Relaxed structures from a DFT study of Fe on Mo's site beside a vacancy of S in free-standing monolayer 2H-MoS2

They can include metastable forms and reference structures, such as a clean host or a free molecule. Learned potentials proposed many of the starting structures, and made any amorphous part.

A slab (FeMo35S71, charge +1, net moment 5 μB), relaxed in r2SCAN+rVV10:
107
Lattice="19.0338 0 0 -9.5169 16.4837 0 0 0 19" pbc="T T F"
S 3.172 1.848 7.948
S 15.841 1.844 7.941
S -1.619 4.636 7.929
S 1.614 4.611 7.947
S -7.89 15.48 7.885
S 7.932 15.516 7.916
S 4.742 15.554 7.946
S 6.34 1.843 7.981
S 9.512 1.837 7.99
S 12.683 1.848 7.981
S 4.761 4.588 7.996
S 7.928 4.578 7.999
S 11.097 4.579 7.999
S 14.262 4.595 7.99
S -3.183 7.346 7.989
S 0.001 7.343 7.985
S 3.179 7.339 7.988
S 6.343 7.318 7.998
S 9.513 7.312 7.999
S 12.685 7.321 7.998
S 7.923 10.043 7.988
S 11.109 10.041 7.987
S -4.754 10.064 7.988
S -1.585 10.081 7.987
S 1.588 10.08 7.986
S 4.755 10.064 7.986
S -6.324 12.776 7.96
S -3.166 12.816 7.98
S 0.001 12.826 7.983
S 3.17 12.818 7.979
S 6.335 12.784 7.956
S 9.519 12.752 7.95
S -4.751 15.558 7.959
S -1.587 15.574 7.983
S 1.584 15.575 7.981
S -0.011 1.678 8.371
Fe 9.587 16.075 9.372
Mo 3.165 -0.001 9.482
Mo 6.332 0.005 9.53
Mo 9.516 0.005 9.542
Mo 12.701 0.007 9.527
Mo 4.75 2.749 9.538
Mo 7.924 2.745 9.55
Mo 11.099 2.745 9.549
Mo 1.616 2.845 9.493
Mo 14.279 2.756 9.533
Mo -1.635 2.88 9.469
Mo -3.181 5.518 9.546
Mo 0 5.492 9.524
Mo -1.589 8.252 9.543
Mo 1.59 8.25 9.543
Mo -3.173 10.991 9.544
Mo 0.002 10.996 9.542
Mo 3.176 10.992 9.542
Mo 6.339 10.978 9.539
Mo 9.518 10.958 9.536
Mo 12.694 10.971 9.542
Mo -4.762 13.729 9.525
Mo -1.587 13.741 9.538
Mo 1.589 13.742 9.537
Mo 4.771 13.736 9.521
Mo 7.933 13.68 9.495
Mo 11.109 13.673 9.497
Mo 6.325 16.479 9.473
Mo 3.17 5.515 9.552
Mo 6.342 5.492 9.557
Mo 9.513 5.487 9.558
Mo 12.685 5.495 9.555
Mo 4.759 8.243 9.552
Mo 7.928 8.228 9.554
Mo 11.1 8.227 9.555
Mo 14.272 8.244 9.553
S 15.929 1.824 11.045
S -7.982 15.593 10.997
S 8.018 15.632 10.959
S 3.101 1.831 11.059
S 6.327 1.827 11.097
S 9.513 1.827 11.106
S 12.702 1.831 11.093
S -1.576 4.594 11.099
S 1.569 4.588 11.103
S 4.75 4.574 11.101
S 7.925 4.57 11.113
S 11.101 4.571 11.112
S 14.277 4.579 11.101
S -3.173 7.34 11.107
S 0 7.325 11.088
S 3.17 7.339 11.11
S 6.34 7.322 11.114
S 9.513 7.316 11.115
S 12.688 7.323 11.114
S -4.756 10.076 11.107
S -1.584 10.082 11.101
S 1.588 10.082 11.1
S 4.757 10.078 11.105
S 7.926 10.063 11.101
S 11.105 10.06 11.103
S -6.349 12.814 11.086
S -3.177 12.829 11.093
S 0.002 12.83 11.096
S 3.184 12.832 11.088
S 6.358 12.824 11.083
S 9.517 12.797 11.07
S -4.791 15.574 11.066
S -1.598 15.574 11.092
S 1.598 15.575 11.09
S 4.789 15.573 11.068

A slab (FeMo35S71, charge +1, net moment 3 μB), relaxed in HSE06:
107
Lattice="18.902 0 0 -9.451 16.3696 0 0 0 19" pbc="T T F"
S 3.185 1.839 7.92
S 15.719 1.837 7.92
S -1.606 4.557 7.94
S 1.606 4.556 7.941
S -7.853 15.403 7.91
S 7.849 15.401 7.908
S -4.71 15.456 7.947
S 4.709 15.455 7.947
S 6.313 1.831 7.968
S 9.451 1.826 7.98
S 12.589 1.831 7.968
S 4.739 4.562 7.984
S 7.88 4.555 7.99
S 11.022 4.555 7.99
S 14.163 4.562 7.983
S -3.157 7.278 7.985
S 0 7.269 7.981
S 3.157 7.278 7.985
S 6.304 7.277 7.992
S 9.451 7.275 7.995
S 12.598 7.277 7.992
S -4.723 9.994 7.986
S -1.575 9.998 7.983
S 1.574 9.998 7.983
S 4.722 9.993 7.986
S 7.875 9.992 7.984
S 11.027 9.992 7.984
S -6.273 12.7 7.953
S -3.141 12.724 7.973
S 0 12.728 7.978
S 3.14 12.723 7.973
S 6.271 12.699 7.953
S 9.451 12.71 7.961
S -1.57 15.462 7.971
S 1.569 15.461 7.971
S 0 1.681 8.212
Fe 9.448 16.058 9.367
Mo 3.158 0.028 9.463
Mo 6.3 0.006 9.51
Mo 9.451 0.003 9.523
Mo 12.602 0.005 9.51
Mo 15.744 0.024 9.463
Mo 4.734 2.734 9.515
Mo 7.877 2.731 9.531
Mo 11.025 2.731 9.531
Mo 14.169 2.733 9.514
Mo 1.621 2.769 9.454
Mo 17.283 2.77 9.452
Mo 0 5.428 9.511
Mo -3.151 5.459 9.533
Mo 3.151 5.46 9.533
Mo 6.306 5.461 9.54
Mo 9.451 5.458 9.543
Mo 12.597 5.461 9.54
Mo -1.577 8.178 9.531
Mo 1.577 8.178 9.531
Mo 4.726 8.181 9.54
Mo 7.876 8.185 9.542
Mo 11.027 8.185 9.542
Mo 14.176 8.182 9.54
Mo -6.3 10.909 9.529
Mo -3.148 10.911 9.53
Mo 0 10.91 9.529
Mo 3.148 10.911 9.53
Mo 6.3 10.908 9.529
Mo 9.451 10.908 9.525
Mo -7.834 13.628 9.486
Mo -4.725 13.639 9.509
Mo -1.575 13.644 9.522
Mo 1.575 13.644 9.522
Mo 4.723 13.638 9.509
Mo 7.834 13.627 9.486
S 3.113 1.83 11.038
S 15.791 1.829 11.036
S 9.451 12.757 11.037
S -7.931 15.515 10.954
S -4.749 15.476 11.04
S 4.747 15.475 11.039
S 7.926 15.512 10.955
S 6.297 1.816 11.069
S 9.451 1.817 11.078
S 12.606 1.816 11.068
S -1.56 4.514 11.062
S 1.56 4.514 11.062
S 4.727 4.543 11.076
S 7.877 4.544 11.088
S 11.026 4.544 11.088
S 14.176 4.542 11.076
S 0 7.25 11.066
S -3.147 7.271 11.085
S 3.147 7.271 11.085
S 6.301 7.277 11.092
S 9.451 7.276 11.092
S 12.601 7.276 11.092
S -4.724 10.006 11.082
S -1.574 10 11.079
S 1.573 9.999 11.079
S 4.723 10.005 11.082
S 7.878 10.01 11.083
S 11.023 10.011 11.083
S -6.294 12.74 11.066
S -3.153 12.739 11.069
S 0 12.735 11.072
S 3.152 12.739 11.069
S 6.293 12.738 11.066
S -1.582 15.465 11.067
S 1.582 15.465 11.067

A slab (FeMo35S71, charge +1, net moment 1 μB), relaxed in HSE06:
107
Lattice="18.902 0 0 -9.451 16.3696 0 0 0 19" pbc="T T F"
S 3.169 1.847 7.938
S 15.734 1.848 7.94
S -1.605 4.548 7.938
S 1.605 4.549 7.937
S 9.451 12.703 7.948
S -7.847 15.414 7.898
S 7.844 15.414 7.898
S 6.31 1.832 7.982
S 9.451 1.827 7.997
S 12.593 1.833 7.983
S 4.739 4.557 7.994
S 7.879 4.553 8.004
S 11.023 4.553 8.005
S 14.163 4.556 7.995
S -3.158 7.272 7.991
S 0 7.269 7.979
S 3.158 7.273 7.989
S 6.304 7.273 8
S 9.451 7.271 8.005
S 12.598 7.273 8.001
S -4.722 9.991 7.99
S -1.575 9.997 7.985
S 1.575 9.998 7.985
S 4.722 9.991 7.99
S 7.873 9.989 7.987
S 11.029 9.988 7.987
S -6.275 12.702 7.953
S -3.142 12.725 7.978
S 0 12.729 7.984
S 3.141 12.725 7.978
S 6.275 12.702 7.953
S -4.706 15.457 7.951
S -1.57 15.464 7.982
S 1.569 15.464 7.983
S 4.705 15.457 7.951
S 0 1.693 8.15
Fe 9.45 16.087 9.32
Mo 3.157 0.02 9.465
Mo 6.297 0.006 9.521
Mo 9.451 0.002 9.537
Mo 12.605 0.006 9.521
Mo 15.745 0.018 9.466
Mo 4.726 2.733 9.528
Mo 7.874 2.73 9.546
Mo 11.027 2.73 9.547
Mo 14.176 2.733 9.529
Mo -1.582 2.775 9.46
Mo 1.583 2.775 9.458
Mo 0 5.42 9.504
Mo -3.146 5.451 9.539
Mo 3.145 5.452 9.538
Mo -1.577 8.175 9.532
Mo 1.577 8.176 9.531
Mo 4.725 8.18 9.545
Mo 7.875 8.185 9.549
Mo 11.027 8.185 9.55
Mo 14.177 8.18 9.546
Mo -6.299 10.91 9.531
Mo -3.149 10.91 9.534
Mo 0 10.908 9.533
Mo 3.149 10.91 9.533
Mo 6.299 10.91 9.531
Mo 9.451 10.91 9.523
Mo -7.852 13.627 9.475
Mo -4.728 13.641 9.511
Mo -1.576 13.643 9.53
Mo 1.576 13.643 9.53
Mo 4.728 13.641 9.511
Mo 7.852 13.627 9.475
Mo 6.302 5.46 9.551
Mo 9.451 5.457 9.556
Mo 12.6 5.46 9.553
S -7.958 15.538 10.937
S 7.957 15.537 10.938
S 3.086 1.828 11.036
S 15.817 1.826 11.036
S 9.451 12.759 11.035
S -4.754 15.473 11.046
S 4.754 15.472 11.046
S 6.29 1.814 11.083
S 9.451 1.815 11.093
S 12.612 1.814 11.084
S -1.544 4.511 11.067
S 1.546 4.51 11.067
S 4.72 4.542 11.087
S 7.874 4.545 11.102
S 11.027 4.545 11.102
S 14.181 4.542 11.089
S 0 7.243 11.063
S -3.143 7.268 11.089
S 3.143 7.268 11.088
S 6.299 7.278 11.1
S 9.451 7.279 11.102
S 12.603 7.279 11.101
S -4.725 10.007 11.086
S -1.573 9.997 11.081
S 1.574 9.997 11.08
S 4.724 10.007 11.085
S 7.878 10.014 11.085
S 11.024 10.015 11.085
S -6.307 12.749 11.063
S -3.157 12.738 11.073
S 0 12.732 11.078
S 3.157 12.738 11.073
S 6.306 12.748 11.063
S -1.584 15.462 11.077
S 1.584 15.462 11.077

A slab (FeMo35S71, net moment 2 μB), relaxed in HSE06:
107
Lattice="18.902 0 0 -9.451 16.3696 0 0 0 19" pbc="T T F"
S 3.19 1.84 7.921
S 15.713 1.84 7.92
S -1.599 4.544 7.946
S 1.598 4.543 7.947
S -7.841 15.419 7.905
S 7.84 15.419 7.904
S -4.697 15.455 7.945
S 4.697 15.455 7.944
S 6.315 1.833 7.974
S 9.451 1.828 7.987
S 12.587 1.833 7.973
S 4.737 4.565 7.988
S 7.88 4.56 7.997
S 11.022 4.56 7.996
S 14.164 4.565 7.987
S -3.153 7.274 7.992
S 0 7.264 7.988
S 3.153 7.274 7.993
S 6.303 7.283 8
S 9.451 7.283 8.003
S 12.599 7.283 7.999
S -4.72 9.995 7.993
S -1.573 9.995 7.99
S 1.573 9.994 7.99
S 4.719 9.995 7.993
S 7.873 10.002 7.99
S 11.028 10.003 7.99
S -6.269 12.707 7.954
S -3.137 12.722 7.979
S 0 12.724 7.984
S 3.137 12.722 7.978
S 6.269 12.707 7.954
S 9.451 12.726 7.96
S -1.566 15.46 7.975
S 1.565 15.459 7.975
S 0 1.669 8.15
Fe 9.451 16.06 9.331
Mo 1.605 2.738 9.448
Mo 17.298 2.739 9.446
Mo 3.182 0.038 9.46
Mo 6.306 0.003 9.513
Mo 9.451 0.003 9.529
Mo 12.596 0.003 9.512
Mo 15.72 0.038 9.459
Mo 4.733 2.738 9.518
Mo 7.878 2.734 9.536
Mo 11.024 2.734 9.535
Mo 14.169 2.738 9.516
Mo 0 5.423 9.517
Mo -3.147 5.452 9.535
Mo 3.146 5.452 9.536
Mo 6.304 5.465 9.545
Mo 9.451 5.464 9.549
Mo 12.598 5.465 9.545
Mo -4.723 8.183 9.546
Mo -1.575 8.174 9.537
Mo 1.574 8.174 9.538
Mo 4.722 8.183 9.546
Mo 7.875 8.194 9.548
Mo 11.027 8.194 9.548
Mo -6.296 10.917 9.534
Mo -3.146 10.91 9.537
Mo 0 10.907 9.537
Mo 3.145 10.91 9.537
Mo 6.295 10.917 9.534
Mo 9.451 10.923 9.527
Mo -7.834 13.639 9.48
Mo -4.72 13.641 9.511
Mo -1.572 13.642 9.528
Mo 1.572 13.642 9.528
Mo 4.72 13.641 9.511
Mo 7.833 13.639 9.48
S -7.945 15.549 10.933
S 7.944 15.55 10.932
S 3.114 1.827 11.038
S 15.788 1.827 11.036
S 9.451 12.78 11.033
S -4.743 15.477 11.042
S 4.743 15.478 11.042
S 6.296 1.817 11.07
S 9.451 1.819 11.082
S 12.607 1.817 11.069
S -1.555 4.491 11.058
S 1.554 4.491 11.059
S 4.723 4.544 11.08
S 7.875 4.548 11.092
S 11.027 4.548 11.092
S 14.179 4.544 11.079
S 0 7.242 11.073
S -3.144 7.264 11.089
S 3.144 7.264 11.09
S 6.3 7.282 11.096
S 9.451 7.285 11.096
S 12.602 7.282 11.096
S -4.723 10.009 11.087
S -1.573 9.996 11.085
S 1.573 9.996 11.085
S 4.722 10.009 11.087
S 7.878 10.024 11.085
S 11.023 10.024 11.085
S -3.152 12.74 11.073
S 0 12.733 11.078
S 3.152 12.74 11.073
S -6.297 12.754 11.067
S 6.296 12.754 11.067
S -1.58 15.464 11.072
S 1.58 15.464 11.072

A slab (FeMo35S71, net moment 4 μB), relaxed in HSE06:
107
Lattice="18.902 0 0 -9.451 16.3696 0 0 0 19" pbc="T T F"
S 3.173 1.83 7.912
S 15.729 1.829 7.912
S -1.609 4.592 7.918
S 1.609 4.592 7.919
S -7.877 15.4 7.909
S -4.72 15.448 7.948
S 4.72 15.448 7.948
S 7.876 15.399 7.909
S 6.306 1.826 7.967
S 9.451 1.821 7.981
S 12.596 1.826 7.967
S 7.878 4.549 7.989
S 11.024 4.549 7.989
S 4.735 4.56 7.978
S 14.167 4.56 7.978
S -3.158 7.291 7.979
S 0 7.293 7.971
S 3.158 7.291 7.979
S 6.302 7.273 7.992
S 9.451 7.268 7.997
S 12.6 7.273 7.992
S -4.723 9.997 7.986
S -1.576 10.009 7.981
S 1.575 10.009 7.981
S 4.723 9.997 7.986
S 7.871 9.981 7.989
S 11.03 9.981 7.989
S -6.287 12.7 7.957
S -3.147 12.726 7.976
S 0 12.733 7.979
S 3.146 12.726 7.976
S 6.286 12.7 7.956
S 9.451 12.678 7.963
S -1.574 15.461 7.973
S 1.573 15.461 7.973
S 0 1.754 8.157
Mo -1.606 2.805 9.421
Mo 1.607 2.804 9.422
Fe 9.45 16.104 9.379
Mo 3.144 0.011 9.457
Mo 6.291 0.002 9.509
Mo 9.451 0.001 9.524
Mo 12.61 0.002 9.509
Mo 15.757 0.01 9.457
Mo 4.722 2.731 9.506
Mo 7.873 2.725 9.529
Mo 11.029 2.725 9.529
Mo 14.18 2.73 9.505
Mo 9.451 5.45 9.542
Mo -3.149 5.472 9.523
Mo 0 5.454 9.496
Mo 3.149 5.472 9.523
Mo 6.3 5.455 9.536
Mo 12.601 5.455 9.536
Mo -4.725 8.185 9.538
Mo -1.577 8.19 9.526
Mo 1.577 8.19 9.526
Mo 4.725 8.185 9.538
Mo 7.873 8.175 9.543
Mo 11.029 8.175 9.543
Mo -6.296 10.905 9.532
Mo -3.15 10.914 9.531
Mo 0 10.917 9.529
Mo 3.149 10.914 9.531
Mo 6.295 10.905 9.532
Mo 9.451 10.888 9.531
Mo -4.732 13.637 9.511
Mo -1.577 13.644 9.523
Mo 1.577 13.644 9.523
Mo 4.731 13.637 9.511
Mo 7.866 13.59 9.493
Mo 11.035 13.59 9.493
S 3.083 1.831 11.016
S 15.819 1.83 11.015
S -1.555 4.531 11.048
S 1.555 4.532 11.048
S -7.951 15.512 10.957
S -4.763 15.475 11.038
S 4.762 15.474 11.038
S 7.949 15.511 10.957
S 6.283 1.814 11.063
S 9.451 1.814 11.076
S 12.619 1.814 11.063
S 4.716 4.538 11.067
S 7.872 4.537 11.085
S 11.03 4.537 11.085
S 14.186 4.538 11.067
S -3.145 7.277 11.081
S 0 7.263 11.06
S 3.144 7.277 11.081
S 6.295 7.269 11.09
S 9.451 7.266 11.091
S 12.606 7.269 11.09
S -4.722 10.006 11.084
S -1.573 10.006 11.078
S 1.573 10.006 11.078
S 4.721 10.006 11.084
S 7.871 9.996 11.085
S 11.03 9.996 11.085
S -6.303 12.735 11.07
S -3.157 12.741 11.069
S 0 12.739 11.073
S 3.156 12.741 11.069
S 6.302 12.735 11.07
S 9.451 12.72 11.054
S -1.587 15.466 11.066
S 1.586 15.466 11.066

A slab (FeMo35S71), relaxed in HSE06:
107
Lattice="18.902 0 0 -9.451 16.3696 0 0 0 19" pbc="T T F"
S 3.173 1.834 7.929
S 15.744 1.815 7.927
S 1.598 4.54 7.935
S -1.58 4.569 7.917
S -7.88 15.442 7.916
S 7.835 15.419 7.904
S 0.004 1.692 8.05
S 6.31 1.828 7.98
S 9.453 1.823 7.996
S 12.597 1.822 7.981
S 11.028 4.548 8
S 14.175 4.549 7.983
S 4.736 4.555 7.987
S 7.881 4.55 8.001
S -3.153 7.278 7.984
S 0.005 7.282 7.975
S 3.154 7.27 7.988
S 6.304 7.273 7.998
S 9.454 7.271 8.002
S 12.602 7.273 7.997
S -4.725 9.999 7.991
S -1.576 10.004 7.986
S 1.574 10.001 7.987
S 4.72 9.99 7.991
S 7.874 9.992 7.987
S 11.031 9.994 7.988
S -6.284 12.718 7.959
S -3.146 12.729 7.982
S -0.003 12.73 7.988
S 3.137 12.721 7.981
S 6.272 12.702 7.956
S 9.452 12.714 7.951
S 4.702 15.447 7.959
S -4.713 15.459 7.953
S -1.571 15.462 7.984
S 1.568 15.46 7.986
Fe 9.425 16.145 9.323
Mo 1.566 2.741 9.441
Mo -1.556 2.774 9.426
Mo 3.155 0.034 9.468
Mo 6.296 0.003 9.521
Mo 9.45 0 9.538
Mo 12.603 0 9.524
Mo 4.723 2.733 9.519
Mo 7.876 2.728 9.543
Mo 11.033 2.726 9.542
Mo 14.191 2.723 9.514
Mo -3.137 5.448 9.52
Mo 0.006 5.436 9.498
Mo 3.141 5.445 9.53
Mo 6.302 5.457 9.546
Mo 12.609 5.454 9.543
Mo -4.722 8.182 9.54
Mo -1.574 8.181 9.528
Mo 1.577 8.179 9.53
Mo 4.723 8.176 9.543
Mo 7.877 8.184 9.546
Mo 11.03 8.185 9.545
Mo -6.302 10.918 9.531
Mo -3.151 10.914 9.535
Mo -0.002 10.911 9.535
Mo 3.147 10.908 9.535
Mo 6.298 10.908 9.53
Mo 9.452 10.914 9.523
Mo -7.861 13.65 9.48
Mo -4.732 13.646 9.516
Mo -1.578 13.644 9.533
Mo 1.573 13.64 9.533
Mo 4.72 13.634 9.515
Mo 7.852 13.63 9.476
Mo 6.293 16.362 9.479
Mo 9.455 5.455 9.551
S 7.95 15.527 10.941
S -7.985 15.572 10.929
S 3.085 1.834 11.033
S 15.841 1.815 11.017
S 9.449 12.767 11.035
S -4.759 15.479 11.049
S 6.286 1.815 11.077
S 9.454 1.816 11.089
S 12.626 1.815 11.077
S -1.527 4.502 11.051
S 1.535 4.492 11.053
S 4.715 4.538 11.079
S 7.875 4.544 11.095
S 11.036 4.543 11.094
S 14.199 4.533 11.073
S -3.139 7.26 11.078
S 0.002 7.25 11.061
S 3.14 7.258 11.084
S 6.299 7.275 11.095
S 9.454 7.277 11.096
S 12.609 7.273 11.092
S -4.727 10.009 11.083
S -1.576 9.998 11.081
S 1.572 9.996 11.082
S 4.724 10.002 11.084
S 7.88 10.014 11.082
S 11.024 10.016 11.082
S -3.161 12.74 11.075
S -0.004 12.732 11.081
S 3.152 12.732 11.077
S 6.306 12.745 11.062
S -6.316 12.761 11.064
S -1.586 15.464 11.079
S 1.581 15.461 11.08
S 4.743 15.46 11.053

A slab (FeMo35S71, charge -1, net moment 1 μB), relaxed in r2SCAN+rVV10:
107
Lattice="19.0338 0 0 -9.5169 16.4837 0 0 0 19" pbc="T T F"
S 3.185 1.849 7.917
S 15.854 1.844 7.918
S -1.593 4.551 7.934
S 1.595 4.553 7.933
S -6.329 12.809 7.948
S 6.324 12.805 7.947
S 9.516 12.816 7.944
S 7.918 15.543 7.895
S -7.929 15.554 7.903
S -4.742 15.566 7.938
S 4.74 15.563 7.938
S 6.349 1.843 7.971
S 9.517 1.838 7.986
S 12.687 1.842 7.97
S 4.762 4.587 7.979
S 7.932 4.585 7.995
S 11.103 4.584 7.995
S 14.273 4.585 7.98
S -3.172 7.314 7.98
S 0 7.32 7.965
S 3.171 7.315 7.98
S 6.344 7.327 7.993
S 9.517 7.328 7.998
S 12.69 7.327 7.993
S -4.756 10.065 7.983
S -1.587 10.066 7.976
S 1.584 10.066 7.976
S 4.754 10.063 7.983
S 7.928 10.071 7.982
S 11.105 10.071 7.982
S -3.165 12.814 7.969
S -0.001 12.816 7.974
S 3.162 12.812 7.968
S -1.581 15.569 7.97
S 1.58 15.568 7.97
S 0.003 1.628 8.073
Fe 9.501 16.213 9.307
Mo -1.548 2.733 9.442
Mo 1.555 2.734 9.442
Mo 3.187 0.039 9.461
Mo 6.341 0 9.515
Mo 9.517 -0.001 9.532
Mo 12.692 0 9.515
Mo 15.849 0.03 9.46
Mo 7.927 2.747 9.541
Mo 11.108 2.747 9.541
Mo 14.288 2.75 9.516
Mo 4.748 2.752 9.517
Mo -3.155 5.474 9.528
Mo 0.001 5.464 9.5
Mo 3.156 5.476 9.528
Mo 6.34 5.496 9.546
Mo 12.695 5.496 9.546
Mo -4.752 8.235 9.543
Mo -1.584 8.231 9.529
Mo 1.583 8.231 9.528
Mo 4.751 8.235 9.542
Mo 7.929 8.248 9.548
Mo 11.105 8.248 9.548
Mo -6.343 10.997 9.53
Mo -3.17 10.987 9.532
Mo -0.001 10.984 9.53
Mo 3.167 10.986 9.532
Mo 6.341 10.994 9.53
Mo 9.516 11.003 9.524
Mo -4.76 13.74 9.509
Mo -1.586 13.736 9.526
Mo 1.584 13.736 9.526
Mo 4.756 13.737 9.509
Mo -7.914 13.758 9.475
Mo 7.908 13.753 9.474
Mo 9.518 5.496 9.552
S -8.034 15.688 10.914
S 8.024 15.677 10.919
S 3.095 1.837 11.039
S 15.943 1.834 11.036
S 9.515 12.875 11.042
S -4.788 15.584 11.05
S 4.786 15.581 11.049
S 6.325 1.825 11.081
S 9.518 1.827 11.093
S 12.711 1.824 11.08
S -1.531 4.502 11.06
S 1.534 4.503 11.061
S 4.74 4.568 11.087
S 7.925 4.575 11.102
S 11.11 4.575 11.102
S 14.295 4.566 11.086
S -3.157 7.303 11.089
S 0 7.292 11.069
S 3.156 7.304 11.09
S 6.338 7.329 11.102
S 9.517 7.333 11.105
S 12.696 7.328 11.102
S -4.757 10.079 11.09
S -1.585 10.064 11.085
S 1.583 10.064 11.085
S 4.755 10.077 11.09
S 7.932 10.095 11.09
S 11.1 10.096 11.09
S -3.18 12.828 11.077
S -0.001 12.82 11.083
S 3.177 12.826 11.077
S -6.358 12.856 11.066
S 6.354 12.851 11.066
S -1.596 15.569 11.08
S 1.595 15.569 11.08

A slab (FeMo35S71, charge -1, net moment 3 μB), relaxed in r2SCAN+rVV10:
107
Lattice="19.0338 0 0 -9.5169 16.4837 0 0 0 19" pbc="T T F"
S 3.174 1.842 7.9
S 15.858 1.842 7.902
S -1.601 4.589 7.909
S 1.599 4.588 7.909
S -7.974 15.55 7.918
S 7.972 15.55 7.919
S -4.762 15.56 7.936
S 4.761 15.56 7.938
S -0.002 1.758 7.984
S 6.341 1.838 7.961
S 9.517 1.835 7.976
S 12.692 1.838 7.962
S 4.759 4.586 7.966
S 7.93 4.58 7.984
S 11.103 4.58 7.985
S 14.273 4.586 7.968
S -3.175 7.329 7.971
S -0.001 7.34 7.954
S 3.174 7.329 7.97
S 6.343 7.325 7.986
S 9.516 7.323 7.993
S 12.69 7.325 7.987
S -4.759 10.069 7.98
S -1.588 10.077 7.971
S 1.587 10.077 7.971
S 4.758 10.07 7.98
S 7.927 10.062 7.986
S 11.105 10.062 7.986
S -6.344 12.809 7.953
S -3.173 12.817 7.968
S 0 12.822 7.969
S 3.172 12.818 7.969
S 6.342 12.808 7.953
S 9.516 12.787 7.959
S -1.587 15.57 7.965
S 1.586 15.57 7.966
Mo -1.551 2.762 9.407
Mo 1.55 2.76 9.406
Fe 9.515 16.412 9.38
Mo 3.158 0.027 9.452
Mo 6.329 0.001 9.508
Mo 9.516 0.001 9.524
Mo 12.703 0.001 9.509
Mo 15.875 0.026 9.455
Mo 4.737 2.749 9.502
Mo 7.923 2.743 9.53
Mo 11.109 2.743 9.531
Mo 14.296 2.749 9.504
Mo -3.159 5.488 9.515
Mo -0.001 5.482 9.483
Mo 3.158 5.487 9.514
Mo 6.336 5.491 9.536
Mo 9.516 5.489 9.544
Mo 12.696 5.491 9.537
Mo -4.753 8.239 9.537
Mo -1.585 8.241 9.521
Mo 1.584 8.241 9.521
Mo 4.751 8.238 9.537
Mo 7.926 8.237 9.545
Mo 11.106 8.237 9.545
Mo -6.341 10.993 9.533
Mo -3.172 10.99 9.529
Mo -0.001 10.992 9.526
Mo 3.171 10.99 9.529
Mo 6.339 10.993 9.534
Mo 9.516 10.98 9.536
Mo -4.77 13.74 9.51
Mo -1.589 13.74 9.522
Mo 1.588 13.74 9.522
Mo 4.768 13.74 9.512
Mo 7.938 13.708 9.498
Mo 11.095 13.709 9.497
S -8.045 15.682 10.931
S 8.044 15.68 10.933
S 3.074 1.837 11.017
S 15.96 1.837 11.019
S -1.536 4.518 11.038
S 1.536 4.516 11.036
S -4.806 15.588 11.042
S 4.804 15.588 11.044
S 6.314 1.826 11.068
S 9.516 1.827 11.083
S 12.719 1.826 11.07
S 4.734 4.565 11.073
S 7.921 4.569 11.092
S 11.111 4.569 11.093
S 14.299 4.565 11.075
S -3.157 7.311 11.082
S 0 7.302 11.06
S 3.155 7.31 11.081
S 6.333 7.32 11.095
S 9.516 7.321 11.1
S 12.699 7.32 11.096
S -4.754 10.077 11.09
S -1.584 10.071 11.081
S 1.583 10.071 11.081
S 4.753 10.076 11.09
S 7.924 10.076 11.094
S 11.108 10.076 11.094
S -6.356 12.844 11.077
S -3.182 12.832 11.074
S -0.001 12.827 11.078
S 3.18 12.831 11.075
S 6.355 12.844 11.078
S 9.517 12.83 11.073
S -1.601 15.574 11.072
S 1.599 15.574 11.073

A slab (FeMo35S71, charge -1, net moment 5 μB), relaxed in r2SCAN+rVV10:
107
Lattice="19.0338 0 0 -9.5169 16.4837 0 0 0 19" pbc="T T F"
S 3.224 1.835 7.899
S 15.808 1.835 7.9
S -1.604 4.65 7.902
S 1.602 4.651 7.901
S -6.323 12.789 7.948
S 6.321 12.789 7.949
S -7.932 15.51 7.91
S 7.929 15.509 7.91
S 6.361 1.833 7.97
S 9.517 1.831 7.986
S 12.672 1.833 7.971
S 4.768 4.591 7.976
S 7.934 4.577 7.989
S 11.099 4.576 7.99
S 14.265 4.59 7.977
S 0 7.349 7.969
S 6.345 7.325 7.987
S 9.516 7.318 7.993
S 12.687 7.324 7.987
S -3.181 7.356 7.966
S 3.18 7.356 7.966
S -4.754 10.072 7.979
S -1.584 10.086 7.974
S 1.584 10.086 7.975
S 4.753 10.072 7.98
S 7.925 10.056 7.982
S 11.108 10.055 7.981
S -3.163 12.818 7.971
S 0 12.826 7.977
S 3.162 12.818 7.972
S 9.516 12.777 7.957
S -4.751 15.557 7.951
S -1.583 15.569 7.974
S 1.582 15.569 7.975
S 4.749 15.557 7.953
S 0 1.693 8.402
Mo 1.708 2.839 9.429
Mo 17.327 2.835 9.428
Fe 9.514 16.141 9.382
Mo 3.173 0.016 9.472
Mo 6.34 -0.001 9.521
Mo 9.516 -0.002 9.536
Mo 12.692 -0.001 9.523
Mo 15.859 0.016 9.473
Mo 4.766 2.739 9.515
Mo 7.931 2.743 9.541
Mo 11.102 2.743 9.542
Mo 14.268 2.739 9.517
Mo -3.171 5.529 9.514
Mo -0.001 5.499 9.499
Mo 3.17 5.529 9.513
Mo 6.345 5.494 9.539
Mo 9.516 5.488 9.548
Mo 12.688 5.494 9.54
Mo -4.758 8.248 9.538
Mo 4.756 8.248 9.538
Mo 7.927 8.236 9.544
Mo 11.105 8.236 9.544
Mo -1.59 8.257 9.527
Mo 1.589 8.257 9.527
Mo -6.338 10.985 9.532
Mo -3.169 10.994 9.533
Mo -0.001 10.998 9.534
Mo 3.168 10.994 9.534
Mo 6.337 10.985 9.533
Mo 9.516 10.97 9.529
Mo -4.76 13.728 9.515
Mo -1.586 13.74 9.531
Mo 1.585 13.74 9.532
Mo 4.759 13.728 9.517
Mo 7.906 13.689 9.492
Mo 11.126 13.69 9.491
S -8.007 15.616 10.967
S 8.005 15.615 10.968
S 3.126 1.813 11.057
S 6.332 1.824 11.085
S 9.516 1.825 11.097
S 12.7 1.825 11.087
S 15.909 1.813 11.058
S -1.582 4.569 11.056
S 1.581 4.571 11.057
S 4.742 4.575 11.071
S 7.925 4.573 11.1
S 11.107 4.573 11.1
S 14.29 4.576 11.072
S -3.167 7.337 11.088
S -0.001 7.321 11.067
S 3.166 7.337 11.089
S 6.338 7.323 11.097
S 9.516 7.322 11.101
S 12.695 7.324 11.097
S -4.754 10.079 11.092
S -1.584 10.08 11.09
S 1.583 10.08 11.09
S 4.753 10.079 11.093
S 7.927 10.072 11.092
S 11.106 10.072 11.091
S -6.344 12.825 11.08
S -3.177 12.829 11.083
S -0.001 12.828 11.089
S 3.175 12.828 11.084
S 6.343 12.825 11.082
S 9.517 12.818 11.054
S -4.793 15.573 11.052
S -1.597 15.57 11.086
S 1.595 15.57 11.087
S 4.792 15.574 11.054
